Relaxed crystal structures

Hf2Mo3Si4 (Pnma), relaxed in r2SCAN:
{"group": "Pnma", "cell": {"a": 6.549, "b": 12.532, "c": 6.739}, "sites": [["Hf", "8d", 0.0063, 0.0931, 0.1702], ["Mo", "4c", 0.1675, 0.25, 0.4858], ["Mo", "8d", 0.1702, 0.6231, 0.3351], ["Si", "4c", 0.0323, 0.25, 0.8776], ["Si", "4c", 0.2992, 0.25, 0.1366], ["Si", "8d", 0.1661, 0.0431, 0.5405]]}

Hf2Mo3Si4 (P41212), relaxed in r2SCAN:
{"group": "P4_12_12", "cell": {"a": 6.7, "c": 12.327}, "sites": [["Hf", "8b", 0.0048, 0.3387, 0.2179], ["Mo", "8b", 0.1651, 0.01, 0.378], ["Mo", "4a", 0.1696, 0.1696, 0], ["Si", "8b", 0.2899, 0.0385, 0.1852], ["Si", "8b", 0.373, 0.2968, 0.3201]]}

TiMoSi (Pnma), relaxed in r2SCAN:
{"group": "Pnma", "cell": {"a": 6.724, "b": 3.352, "c": 8.053}, "sites": [["Ti", "4c", 0.0476, 0.25, 0.1678], ["Mo", "4c", 0.1354, 0.25, 0.5647], ["Si", "4c", 0.2487, 0.25, 0.8617]]}
